Relaxed structures from a DFT study of these cases:
- a 2-atom Au cluster on Cu(100)
- a single Au adatom on Cu(100)
- a 3-atom Au cluster on Cu(100)
- a 4-atom Au cluster on Cu(100)
- a 5-atom Au cluster on Cu(100)
- a 6-atom Au cluster on Cu(100)

They can include metastable forms and reference structures, such as a clean host or a free molecule. Learned potentials proposed many of the starting structures, and made any amorphous part.

A slab (AuCu80), relaxed in r2SCAN+rVV10 with the first 32 atoms held:
81
Lattice="10.0709 0 0 0 10.0709 0 0 0 25.6" pbc="T T F"
Cu 0 0 2
Cu 2.518 0 2
Cu 5.035 0 2
Cu 7.553 0 2
Cu 0 2.518 2
Cu 2.518 2.518 2
Cu 5.035 2.518 2
Cu 7.553 2.518 2
Cu 0 5.035 2
Cu 2.518 5.035 2
Cu 5.035 5.035 2
Cu 7.553 5.035 2
Cu 0 7.553 2
Cu 2.518 7.553 2
Cu 5.035 7.553 2
Cu 7.553 7.553 2
Cu 1.259 1.259 3.78
Cu 3.777 1.259 3.78
Cu 6.294 1.259 3.78
Cu 8.812 1.259 3.78
Cu 1.259 3.777 3.78
Cu 3.777 3.777 3.78
Cu 6.294 3.777 3.78
Cu 8.812 3.777 3.78
Cu 1.259 6.294 3.78
Cu 3.777 6.294 3.78
Cu 6.294 6.294 3.78
Cu 8.812 6.294 3.78
Cu 1.259 8.812 3.78
Cu 3.777 8.812 3.78
Cu 6.294 8.812 3.78
Cu 8.812 8.812 3.78
Cu 5.035 0 5.565
Cu 7.554 0 5.565
Cu 2.52 2.52 5.564
Cu 5.035 2.518 5.565
Cu 7.554 2.518 5.565
Cu 10.069 2.52 5.564
Cu 0 5.035 5.565
Cu 2.518 5.035 5.565
Cu 5.032 5.032 5.569
Cu 7.557 5.032 5.569
Cu 0 7.554 5.565
Cu 2.518 7.554 5.565
Cu 5.032 7.557 5.569
Cu 7.557 7.557 5.569
Cu 2.52 10.069 5.564
Cu 10.069 10.069 5.564
Cu 1.259 1.259 7.337
Cu 6.294 1.259 7.347
Cu 1.259 6.294 7.347
Cu 3.767 1.259 7.359
Cu 8.821 1.259 7.359
Cu 1.259 3.767 7.359
Cu 3.768 3.768 7.367
Cu 6.294 3.78 7.351
Cu 8.821 3.768 7.366
Cu 3.78 6.295 7.351
Cu 6.295 6.295 7.355
Cu 8.809 6.295 7.351
Cu 1.259 8.821 7.359
Cu 3.768 8.821 7.366
Cu 6.294 8.809 7.351
Cu 8.821 8.821 7.366
Cu 5.048 0 9.082
Cu 7.541 0 9.082
Cu 2.548 2.549 9.128
Cu 5.048 2.518 9.082
Cu 7.541 2.518 9.082
Cu 10.04 2.549 9.128
Cu 0 5.048 9.082
Cu 2.518 5.048 9.082
Cu 5.034 5.035 9.085
Cu 7.554 5.035 9.085
Cu 0 7.541 9.082
Cu 2.518 7.541 9.082
Cu 5.035 7.555 9.085
Cu 7.554 7.555 9.085
Cu 2.549 10.04 9.128
Cu 10.04 10.04 9.128
Au 1.258 1.259 10.888

A slab (AuCu80), relaxed in RPBE with the first 32 atoms held:
81
Lattice="10.3891 0 0 0 10.3891 0 0 0 26.409" pbc="T T F"
Cu 0 0 2.063
Cu 2.598 0 2.063
Cu 5.194 0 2.063
Cu 7.792 0 2.063
Cu 0 2.598 2.063
Cu 2.598 2.598 2.063
Cu 5.194 2.598 2.063
Cu 7.792 2.598 2.063
Cu 0 5.194 2.063
Cu 2.598 5.194 2.063
Cu 5.194 5.194 2.063
Cu 7.792 5.194 2.063
Cu 0 7.792 2.063
Cu 2.598 7.792 2.063
Cu 5.194 7.792 2.063
Cu 7.792 7.792 2.063
Cu 1.299 1.299 3.9
Cu 3.896 1.299 3.9
Cu 6.493 1.299 3.9
Cu 9.091 1.299 3.9
Cu 1.299 3.896 3.9
Cu 3.896 3.896 3.9
Cu 6.493 3.896 3.9
Cu 9.091 3.896 3.9
Cu 1.299 6.493 3.9
Cu 3.896 6.493 3.9
Cu 6.493 6.493 3.9
Cu 9.091 6.493 3.9
Cu 1.299 9.091 3.9
Cu 3.896 9.091 3.9
Cu 6.493 9.091 3.9
Cu 9.091 9.091 3.9
Cu 5.194 0 5.738
Cu 7.793 0 5.738
Cu 2.6 2.6 5.737
Cu 5.194 2.598 5.738
Cu 7.793 2.598 5.738
Cu 10.387 2.599 5.737
Cu 0 5.194 5.738
Cu 2.598 5.194 5.738
Cu 5.191 5.191 5.742
Cu 7.795 5.191 5.742
Cu 0 7.793 5.738
Cu 2.598 7.793 5.738
Cu 5.191 7.795 5.742
Cu 7.795 7.795 5.742
Cu 2.6 10.387 5.737
Cu 10.387 10.387 5.737
Cu 1.299 1.299 7.565
Cu 3.886 1.299 7.587
Cu 6.493 1.299 7.575
Cu 9.1 1.299 7.587
Cu 1.299 3.886 7.587
Cu 3.887 3.887 7.595
Cu 6.493 3.899 7.579
Cu 9.1 3.887 7.595
Cu 1.299 6.493 7.575
Cu 3.899 6.493 7.579
Cu 6.493 6.494 7.584
Cu 9.088 6.493 7.579
Cu 1.299 9.1 7.587
Cu 3.887 9.1 7.595
Cu 6.493 9.088 7.579
Cu 9.1 9.1 7.595
Cu 5.207 0 9.357
Cu 7.779 0 9.357
Cu 2.629 2.629 9.405
Cu 5.207 2.597 9.357
Cu 7.779 2.597 9.357
Cu 10.357 2.629 9.405
Cu 0 5.207 9.357
Cu 2.597 5.207 9.358
Cu 5.194 5.194 9.36
Cu 7.793 5.194 9.36
Cu 0 7.779 9.357
Cu 2.597 7.779 9.357
Cu 5.194 7.793 9.36
Cu 7.793 7.793 9.36
Cu 2.629 10.357 9.405
Cu 10.357 10.357 9.405
Au 1.298 1.299 11.221

A slab (AuCu80), relaxed in PBEsol with the first 32 atoms held:
81
Lattice="10.08 0 0 0 10.08 0 0 0 25.623" pbc="T T F"
Cu 0 0 2.002
Cu 2.52 0 2.002
Cu 5.04 0 2.002
Cu 7.56 0 2.002
Cu 0 2.52 2.002
Cu 2.52 2.52 2.002
Cu 5.04 2.52 2.002
Cu 7.56 2.52 2.002
Cu 0 5.04 2.002
Cu 2.52 5.04 2.002
Cu 5.04 5.04 2.002
Cu 7.56 5.04 2.002
Cu 0 7.56 2.002
Cu 2.52 7.56 2.002
Cu 5.04 7.56 2.002
Cu 7.56 7.56 2.002
Cu 1.26 1.26 3.783
Cu 3.78 1.26 3.783
Cu 6.3 1.26 3.783
Cu 8.82 1.26 3.783
Cu 1.26 3.78 3.783
Cu 3.78 3.78 3.783
Cu 6.3 3.78 3.783
Cu 8.82 3.78 3.783
Cu 1.26 6.3 3.783
Cu 3.78 6.3 3.783
Cu 6.3 6.3 3.783
Cu 8.82 6.3 3.783
Cu 1.26 8.82 3.783
Cu 3.78 8.82 3.783
Cu 6.3 8.82 3.783
Cu 8.82 8.82 3.783
Cu 5.039 0 5.568
Cu 7.561 0 5.567
Cu 2.522 2.522 5.567
Cu 5.039 2.52 5.568
Cu 7.561 2.52 5.567
Cu 10.078 2.522 5.567
Cu 0 5.039 5.568
Cu 2.52 5.039 5.568
Cu 5.037 5.037 5.571
Cu 7.563 5.037 5.571
Cu 0 7.561 5.567
Cu 2.52 7.561 5.567
Cu 5.037 7.563 5.571
Cu 7.563 7.563 5.571
Cu 2.522 10.078 5.567
Cu 10.078 10.078 5.567
Cu 1.26 1.26 7.341
Cu 6.3 1.26 7.348
Cu 1.26 6.3 7.348
Cu 3.77 1.26 7.361
Cu 8.83 1.26 7.361
Cu 1.26 3.77 7.361
Cu 3.771 3.771 7.368
Cu 6.3 3.783 7.352
Cu 8.829 3.771 7.367
Cu 3.783 6.3 7.352
Cu 6.3 6.3 7.356
Cu 8.817 6.3 7.352
Cu 1.26 8.83 7.361
Cu 3.771 8.829 7.367
Cu 6.3 8.817 7.352
Cu 8.829 8.829 7.367
Cu 5.052 0 9.08
Cu 7.548 0 9.08
Cu 5.052 2.52 9.08
Cu 7.548 2.52 9.08
Cu 2.551 2.551 9.129
Cu 10.049 2.551 9.129
Cu 5.039 5.039 9.082
Cu 7.561 5.039 9.082
Cu 0 5.052 9.08
Cu 2.52 5.052 9.08
Cu 0 7.548 9.08
Cu 2.52 7.548 9.08
Cu 5.039 7.561 9.082
Cu 7.561 7.561 9.082
Cu 2.551 10.049 9.129
Cu 10.049 10.049 9.129
Au 1.26 1.26 10.877

A slab (Au2Cu80), relaxed in r2SCAN+rVV10 with the first 32 atoms held:
82
Lattice="10.0709 0 0 0 10.0709 0 0 0 25.6" pbc="T T F"
Cu 0 0 2
Cu 2.518 0 2
Cu 5.035 0 2
Cu 7.553 0 2
Cu 0 2.518 2
Cu 2.518 2.518 2
Cu 5.035 2.518 2
Cu 7.553 2.518 2
Cu 0 5.035 2
Cu 2.518 5.035 2
Cu 5.035 5.035 2
Cu 7.553 5.035 2
Cu 0 7.553 2
Cu 2.518 7.553 2
Cu 5.035 7.553 2
Cu 7.553 7.553 2
Cu 1.259 1.259 3.78
Cu 3.777 1.259 3.78
Cu 6.294 1.259 3.78
Cu 8.812 1.259 3.78
Cu 1.259 3.777 3.78
Cu 3.777 3.777 3.78
Cu 6.294 3.777 3.78
Cu 8.812 3.777 3.78
Cu 1.259 6.294 3.78
Cu 3.777 6.294 3.78
Cu 6.294 6.294 3.78
Cu 8.812 6.294 3.78
Cu 1.259 8.812 3.78
Cu 3.777 8.812 3.78
Cu 6.294 8.812 3.78
Cu 8.812 8.812 3.78
Cu 2.519 0 5.563
Cu 5.032 0 5.566
Cu 7.557 0 5.565
Cu 10.069 0 5.563
Cu 0.001 2.515 5.568
Cu 2.517 2.515 5.568
Cu 5.031 2.514 5.567
Cu 7.558 2.514 5.566
Cu -0.001 5.035 5.56
Cu 2.519 5.035 5.56
Cu 5.034 5.035 5.566
Cu 7.555 5.035 5.566
Cu 0.001 7.556 5.568
Cu 2.517 7.556 5.568
Cu 5.031 7.557 5.567
Cu 7.558 7.557 5.566
Cu 6.294 1.261 7.342
Cu 1.259 3.771 7.346
Cu 1.259 6.3 7.346
Cu 6.294 8.81 7.342
Cu 1.259 1.248 7.357
Cu 3.76 1.251 7.371
Cu 8.828 1.251 7.371
Cu 3.774 3.771 7.353
Cu 6.294 3.78 7.35
Cu 8.815 3.771 7.353
Cu 3.774 6.3 7.353
Cu 6.294 6.291 7.35
Cu 8.815 6.3 7.353
Cu 1.259 8.823 7.357
Cu 3.761 8.82 7.371
Cu 8.828 8.82 7.371
Cu 5.059 0 9.08
Cu 7.529 0 9.08
Cu 5.046 2.516 9.08
Cu 7.542 2.516 9.08
Cu 2.55 2.568 9.117
Cu 10.039 2.568 9.117
Cu 0.001 5.035 9.079
Cu 2.517 5.035 9.079
Cu 5.032 5.036 9.08
Cu 7.557 5.036 9.08
Cu 2.55 7.503 9.117
Cu 10.039 7.503 9.117
Cu 5.047 7.555 9.08
Cu 7.542 7.555 9.08
Cu 2.575 0 9.168
Cu 10.013 0 9.168
Au 1.259 1.38 10.93
Au 1.259 8.691 10.93

A slab (Au2Cu80), relaxed in r2SCAN+rVV10 with the first 32 atoms held:
82
Lattice="10.0709 0 0 0 10.0709 0 0 0 25.6" pbc="T T F"
Cu 0 0 2
Cu 2.518 0 2
Cu 5.035 0 2
Cu 7.553 0 2
Cu 0 2.518 2
Cu 2.518 2.518 2
Cu 5.035 2.518 2
Cu 7.553 2.518 2
Cu 0 5.035 2
Cu 2.518 5.035 2
Cu 5.035 5.035 2
Cu 7.553 5.035 2
Cu 0 7.553 2
Cu 2.518 7.553 2
Cu 5.035 7.553 2
Cu 7.553 7.553 2
Cu 1.259 1.259 3.78
Cu 3.777 1.259 3.78
Cu 6.294 1.259 3.78
Cu 8.812 1.259 3.78
Cu 1.259 3.777 3.78
Cu 3.777 3.777 3.78
Cu 6.294 3.777 3.78
Cu 8.812 3.777 3.78
Cu 1.259 6.294 3.78
Cu 3.777 6.294 3.78
Cu 6.294 6.294 3.78
Cu 8.812 6.294 3.78
Cu 1.259 8.812 3.78
Cu 3.777 8.812 3.78
Cu 6.294 8.812 3.78
Cu 8.812 8.812 3.78
Cu 2.518 0 5.559
Cu 5.041 0.002 5.56
Cu 7.553 0 5.565
Cu 0 2.518 5.566
Cu 2.52 2.523 5.559
Cu 5.039 2.521 5.562
Cu 7.553 2.516 5.569
Cu 0.002 5.036 5.569
Cu 2.518 5.035 5.565
Cu 5.034 5.035 5.569
Cu 7.553 5.036 5.575
Cu 2.516 7.548 5.559
Cu 10.068 7.55 5.561
Cu 5.036 7.553 5.566
Cu 7.553 7.555 5.569
Cu 10.065 10.069 5.559
Cu 1.26 1.258 7.334
Cu 3.78 1.262 7.339
Cu 6.3 3.782 7.349
Cu 8.807 6.289 7.348
Cu 1.256 8.809 7.339
Cu 3.776 8.813 7.334
Cu 6.29 1.251 7.357
Cu 8.822 1.263 7.359
Cu 1.255 3.766 7.359
Cu 3.769 3.772 7.357
Cu 8.826 3.763 7.375
Cu 1.266 6.298 7.357
Cu 3.78 6.305 7.359
Cu 6.28 6.308 7.375
Cu 6.284 8.808 7.359
Cu 8.816 8.82 7.357
Cu 2.518 0 9.048
Cu 5.072 0.03 9.12
Cu 7.553 0 9.081
Cu 5.048 2.531 9.076
Cu 7.544 2.515 9.085
Cu 2.547 2.554 9.12
Cu 0.003 5.045 9.085
Cu 2.518 5.035 9.081
Cu 5.033 5.027 9.085
Cu 7.553 5.036 9.086
Cu 2.488 7.517 9.12
Cu 10.058 7.54 9.076
Cu 7.562 7.556 9.085
Cu 10.035 10.042 9.12
Cu 10.059 2.53 9.155
Cu 5.048 7.541 9.155
Au 1.329 1.189 10.9
Au 3.707 8.881 10.9

A slab (Au2Cu80), relaxed in r2SCAN+rVV10 with the first 32 atoms held:
82
Lattice="10.0709 0 0 0 10.0709 0 0 0 25.6" pbc="T T F"
Cu 0 0 2
Cu 2.518 0 2
Cu 5.035 0 2
Cu 7.553 0 2
Cu 0 2.518 2
Cu 2.518 2.518 2
Cu 5.035 2.518 2
Cu 7.553 2.518 2
Cu 0 5.035 2
Cu 2.518 5.035 2
Cu 5.035 5.035 2
Cu 7.553 5.035 2
Cu 0 7.553 2
Cu 2.518 7.553 2
Cu 5.035 7.553 2
Cu 7.553 7.553 2
Cu 1.259 1.259 3.78
Cu 3.777 1.259 3.78
Cu 6.294 1.259 3.78
Cu 8.812 1.259 3.78
Cu 1.259 3.777 3.78
Cu 3.777 3.777 3.78
Cu 6.294 3.777 3.78
Cu 8.812 3.777 3.78
Cu 1.259 6.294 3.78
Cu 3.777 6.294 3.78
Cu 6.294 6.294 3.78
Cu 8.812 6.294 3.78
Cu 1.259 8.812 3.78
Cu 3.777 8.812 3.78
Cu 6.294 8.812 3.78
Cu 8.812 8.812 3.78
Cu 0.001 0 5.564
Cu 2.518 0 5.563
Cu 7.552 -0.001 5.564
Cu -0.001 2.519 5.564
Cu 2.515 2.519 5.565
Cu 5.039 2.521 5.566
Cu 7.553 2.519 5.564
Cu 2.517 5.035 5.564
Cu 5.036 5.035 5.564
Cu 7.554 5.036 5.569
Cu 10.069 5.037 5.571
Cu 2.518 7.554 5.564
Cu 5.037 7.552 5.565
Cu 7.554 7.551 5.57
Cu 10.069 7.551 5.572
Cu 5.037 10.068 5.565
Cu 1.263 1.259 7.35
Cu 6.29 1.258 7.348
Cu 8.813 1.259 7.348
Cu 3.776 3.772 7.349
Cu 3.777 6.295 7.348
Cu 3.777 8.816 7.35
Cu 3.776 1.259 7.354
Cu 1.253 3.781 7.359
Cu 6.3 3.782 7.363
Cu 8.81 3.78 7.361
Cu 1.257 6.295 7.356
Cu 6.298 6.292 7.361
Cu 8.809 6.292 7.37
Cu 1.256 8.809 7.356
Cu 6.299 8.806 7.36
Cu 8.812 8.81 7.356
Cu 0.002 0.011 9.078
Cu 7.553 0.012 9.079
Cu 0 2.508 9.079
Cu 2.516 2.52 9.08
Cu 5.037 2.519 9.082
Cu 7.552 2.499 9.078
Cu 0.034 5.012 9.113
Cu 2.53 5.035 9.079
Cu 5.017 5.034 9.078
Cu 7.515 4.997 9.126
Cu 0.027 7.579 9.111
Cu 2.529 7.555 9.078
Cu 5.026 7.554 9.079
Cu 7.53 7.588 9.113
Cu 2.516 10.069 9.079
Cu 5.037 10.069 9.08
Au 8.805 6.287 10.869
Au 8.075 5.575 13.175

A slab (Au2Cu80), relaxed in r2SCAN+rVV10 with the first 32 atoms held:
82
Lattice="10.0709 0 0 0 10.0709 0 0 0 25.6" pbc="T T F"
Cu 0 0 2
Cu 2.518 0 2
Cu 5.035 0 2
Cu 7.553 0 2
Cu 0 2.518 2
Cu 2.518 2.518 2
Cu 5.035 2.518 2
Cu 7.553 2.518 2
Cu 0 5.035 2
Cu 2.518 5.035 2
Cu 5.035 5.035 2
Cu 7.553 5.035 2
Cu 0 7.553 2
Cu 2.518 7.553 2
Cu 5.035 7.553 2
Cu 7.553 7.553 2
Cu 1.259 1.259 3.78
Cu 3.777 1.259 3.78
Cu 6.294 1.259 3.78
Cu 8.812 1.259 3.78
Cu 1.259 3.777 3.78
Cu 3.777 3.777 3.78
Cu 6.294 3.777 3.78
Cu 8.812 3.777 3.78
Cu 1.259 6.294 3.78
Cu 3.777 6.294 3.78
Cu 6.294 6.294 3.78
Cu 8.812 6.294 3.78
Cu 1.259 8.812 3.78
Cu 3.777 8.812 3.78
Cu 6.294 8.812 3.78
Cu 8.812 8.812 3.78
Cu -0.001 0.001 5.565
Cu 2.518 0.001 5.565
Cu 5.037 -0.001 5.57
Cu 7.552 -0.001 5.57
Cu 2.52 2.515 5.566
Cu 5.035 2.517 5.565
Cu 7.553 2.517 5.565
Cu 10.069 2.516 5.566
Cu 2.52 5.037 5.566
Cu 5.035 5.036 5.565
Cu 7.554 5.036 5.565
Cu 10.069 5.037 5.566
Cu -0.001 7.553 5.565
Cu 2.518 7.553 5.565
Cu 5.037 7.554 5.57
Cu 7.552 7.554 5.57
Cu 1.259 1.262 7.35
Cu 6.294 3.776 7.35
Cu 1.259 8.812 7.349
Cu 3.783 1.253 7.362
Cu 6.294 1.256 7.359
Cu 8.806 1.253 7.362
Cu 1.259 3.777 7.354
Cu 3.773 3.777 7.35
Cu 8.816 3.777 7.35
Cu 1.259 6.291 7.35
Cu 3.782 6.3 7.361
Cu 6.294 6.296 7.357
Cu 8.807 6.3 7.361
Cu 3.779 8.812 7.358
Cu 6.294 8.813 7.366
Cu 8.81 8.812 7.357
Cu 0.012 0.001 9.08
Cu 2.505 0.001 9.081
Cu 5.007 0.027 9.116
Cu 7.581 0.025 9.115
Cu 2.519 2.516 9.081
Cu 5.035 2.53 9.081
Cu 7.554 2.529 9.081
Cu 10.069 2.516 9.081
Cu 2.519 5.037 9.081
Cu 5.035 5.024 9.08
Cu 7.554 5.024 9.08
Cu 10.069 5.037 9.081
Cu 5.012 7.527 9.114
Cu 7.577 7.528 9.113
Cu 0.011 7.552 9.08
Cu 2.507 7.552 9.08
Au 6.293 8.818 10.884
Au 6.206 9.076 13.386

A slab (Au2Cu80), relaxed in RPBE with the first 32 atoms held:
82
Lattice="10.3891 0 0 0 10.3891 0 0 0 26.409" pbc="T T F"
Cu 0 0 2.063
Cu 2.598 0 2.063
Cu 5.194 0 2.063
Cu 7.792 0 2.063
Cu 0 2.598 2.063
Cu 2.598 2.598 2.063
Cu 5.194 2.598 2.063
Cu 7.792 2.598 2.063
Cu 0 5.194 2.063
Cu 2.598 5.194 2.063
Cu 5.194 5.194 2.063
Cu 7.792 5.194 2.063
Cu 0 7.792 2.063
Cu 2.598 7.792 2.063
Cu 5.194 7.792 2.063
Cu 7.792 7.792 2.063
Cu 1.299 1.299 3.9
Cu 3.896 1.299 3.9
Cu 6.493 1.299 3.9
Cu 9.091 1.299 3.9
Cu 1.299 3.896 3.9
Cu 3.896 3.896 3.9
Cu 6.493 3.896 3.9
Cu 9.091 3.896 3.9
Cu 1.299 6.493 3.9
Cu 3.896 6.493 3.9
Cu 6.493 6.493 3.9
Cu 9.091 6.493 3.9
Cu 1.299 9.091 3.9
Cu 3.896 9.091 3.9
Cu 6.493 9.091 3.9
Cu 9.091 9.091 3.9
Cu 2.6 0 5.732
Cu 5.19 0 5.738
Cu 7.797 0 5.738
Cu 10.386 0 5.732
Cu 0.001 2.595 5.739
Cu 2.596 2.595 5.739
Cu 5.188 2.593 5.739
Cu 7.798 2.593 5.739
Cu -0.001 5.195 5.732
Cu 2.598 5.195 5.732
Cu 5.19 5.195 5.739
Cu 7.796 5.195 5.738
Cu 0.001 7.794 5.739
Cu 2.596 7.794 5.739
Cu 5.188 7.797 5.739
Cu 7.798 7.797 5.739
Cu 1.299 1.285 7.576
Cu 3.873 1.288 7.6
Cu 6.493 1.302 7.562
Cu 9.114 1.288 7.6
Cu 1.299 3.886 7.569
Cu 3.889 3.886 7.581
Cu 6.493 3.9 7.571
Cu 9.098 3.886 7.581
Cu 1.299 6.503 7.569
Cu 3.889 6.504 7.581
Cu 6.493 6.489 7.571
Cu 9.098 6.504 7.581
Cu 1.299 9.105 7.575
Cu 3.873 9.102 7.6
Cu 6.493 9.088 7.562
Cu 9.114 9.102 7.6
Cu 5.218 0 9.343
Cu 7.769 0 9.343
Cu 5.205 2.596 9.344
Cu 7.781 2.596 9.344
Cu 0.001 5.195 9.34
Cu 2.596 5.195 9.34
Cu 5.191 5.195 9.345
Cu 7.796 5.195 9.345
Cu 5.205 7.793 9.344
Cu 7.781 7.793 9.344
Cu 2.62 2.639 9.401
Cu 10.366 2.64 9.401
Cu 2.62 7.75 9.401
Cu 10.366 7.75 9.401
Cu 2.646 0 9.456
Cu 10.34 0 9.456
Au 1.298 1.414 11.279
Au 1.298 8.975 11.279

A slab (Au2Cu80), relaxed in PBEsol with the first 32 atoms held:
82
Lattice="10.08 0 0 0 10.08 0 0 0 25.623" pbc="T T F"
Cu 0 0 2.002
Cu 2.52 0 2.002
Cu 5.04 0 2.002
Cu 7.56 0 2.002
Cu 0 2.52 2.002
Cu 2.52 2.52 2.002
Cu 5.04 2.52 2.002
Cu 7.56 2.52 2.002
Cu 0 5.04 2.002
Cu 2.52 5.04 2.002
Cu 5.04 5.04 2.002
Cu 7.56 5.04 2.002
Cu 0 7.56 2.002
Cu 2.52 7.56 2.002
Cu 5.04 7.56 2.002
Cu 7.56 7.56 2.002
Cu 1.26 1.26 3.783
Cu 3.78 1.26 3.783
Cu 6.3 1.26 3.783
Cu 8.82 1.26 3.783
Cu 1.26 3.78 3.783
Cu 3.78 3.78 3.783
Cu 6.3 3.78 3.783
Cu 8.82 3.78 3.783
Cu 1.26 6.3 3.783
Cu 3.78 6.3 3.783
Cu 6.3 6.3 3.783
Cu 8.82 6.3 3.783
Cu 1.26 8.82 3.783
Cu 3.78 8.82 3.783
Cu 6.3 8.82 3.783
Cu 8.82 8.82 3.783
Cu 2.521 0 5.565
Cu 5.036 0 5.568
Cu 7.564 0 5.568
Cu 10.079 0 5.565
Cu 0.002 2.518 5.57
Cu 2.519 2.518 5.57
Cu 5.035 2.516 5.569
Cu 7.565 2.516 5.568
Cu -0.001 5.04 5.563
Cu 2.521 5.04 5.563
Cu 5.038 5.04 5.568
Cu 7.562 5.04 5.568
Cu 0.002 7.562 5.57
Cu 2.519 7.562 5.57
Cu 5.035 7.564 5.569
Cu 7.565 7.564 5.568
Cu 6.3 1.263 7.342
Cu 1.26 3.774 7.348
Cu 1.26 6.306 7.348
Cu 6.3 8.818 7.342
Cu 1.26 1.249 7.36
Cu 3.764 1.252 7.372
Cu 8.836 1.253 7.372
Cu 3.777 3.775 7.355
Cu 6.3 3.784 7.35
Cu 8.823 3.775 7.355
Cu 3.777 6.305 7.355
Cu 6.3 6.296 7.35
Cu 8.823 6.305 7.355
Cu 1.26 8.831 7.36
Cu 3.764 8.828 7.372
Cu 8.836 8.828 7.372
Cu 5.064 0 9.076
Cu 7.536 0 9.076
Cu 5.051 2.519 9.076
Cu 7.549 2.519 9.076
Cu 2.551 2.569 9.118
Cu 10.049 2.569 9.118
Cu 0.001 5.04 9.077
Cu 2.519 5.04 9.078
Cu 5.037 5.04 9.077
Cu 7.564 5.04 9.077
Cu 2.551 7.511 9.118
Cu 10.049 7.511 9.118
Cu 5.051 7.561 9.076
Cu 7.549 7.561 9.076
Cu 2.578 0 9.166
Cu 10.022 0 9.166
Au 1.26 1.367 10.921
Au 1.26 8.713 10.921

A slab (Au2Cu80), relaxed in RPBE with the first 32 atoms held:
82
Lattice="10.3891 0 0 0 10.3891 0 0 0 26.409" pbc="T T F"
Cu 0 0 2.063
Cu 2.598 0 2.063
Cu 5.194 0 2.063
Cu 7.792 0 2.063
Cu 0 2.598 2.063
Cu 2.598 2.598 2.063
Cu 5.194 2.598 2.063
Cu 7.792 2.598 2.063
Cu 0 5.194 2.063
Cu 2.598 5.194 2.063
Cu 5.194 5.194 2.063
Cu 7.792 5.194 2.063
Cu 0 7.792 2.063
Cu 2.598 7.792 2.063
Cu 5.194 7.792 2.063
Cu 7.792 7.792 2.063
Cu 1.299 1.299 3.9
Cu 3.896 1.299 3.9
Cu 6.493 1.299 3.9
Cu 9.091 1.299 3.9
Cu 1.299 3.896 3.9
Cu 3.896 3.896 3.9
Cu 6.493 3.896 3.9
Cu 9.091 3.896 3.9
Cu 1.299 6.493 3.9
Cu 3.896 6.493 3.9
Cu 6.493 6.493 3.9
Cu 9.091 6.493 3.9
Cu 1.299 9.091 3.9
Cu 3.896 9.091 3.9
Cu 6.493 9.091 3.9
Cu 9.091 9.091 3.9
Cu 0 0 5.737
Cu 7.791 -0.001 5.737
Cu 0 2.598 5.737
Cu 2.594 2.6 5.738
Cu 5.199 2.601 5.739
Cu 7.791 2.598 5.737
Cu -0.001 5.195 5.742
Cu 2.597 5.194 5.737
Cu 5.196 5.194 5.737
Cu 7.792 5.195 5.741
Cu -0.001 7.791 5.742
Cu 2.597 7.792 5.737
Cu 5.196 7.792 5.737
Cu 7.792 7.791 5.741
Cu 2.595 10.387 5.737
Cu 5.197 10.386 5.738
Cu 1.302 1.299 7.575
Cu 3.895 1.298 7.577
Cu 6.49 1.298 7.574
Cu 9.091 1.299 7.574
Cu 1.288 3.906 7.591
Cu 3.895 3.893 7.574
Cu 6.504 3.907 7.594
Cu 9.089 3.902 7.586
Cu 1.294 6.493 7.583
Cu 3.896 6.494 7.574
Cu 6.499 6.492 7.586
Cu 9.089 6.491 7.584
Cu 1.289 9.081 7.589
Cu 3.896 9.094 7.575
Cu 6.503 9.08 7.591
Cu 9.09 9.086 7.583
Cu 0.001 0.008 9.35
Cu 0 2.588 9.349
Cu 5.196 2.598 9.35
Cu 7.791 2.585 9.35
Cu 5.182 5.194 9.35
Cu 2.605 7.793 9.349
Cu 5.185 7.792 9.349
Cu 7.791 0.009 9.35
Cu 2.596 2.599 9.351
Cu 0.017 5.182 9.399
Cu 2.607 5.194 9.35
Cu 7.773 5.176 9.407
Cu 0.013 7.805 9.395
Cu 7.78 7.809 9.4
Cu 2.595 10.387 9.351
Cu 5.196 10.388 9.35
Au 9.09 6.491 11.246
Au 8.989 6.323 13.813
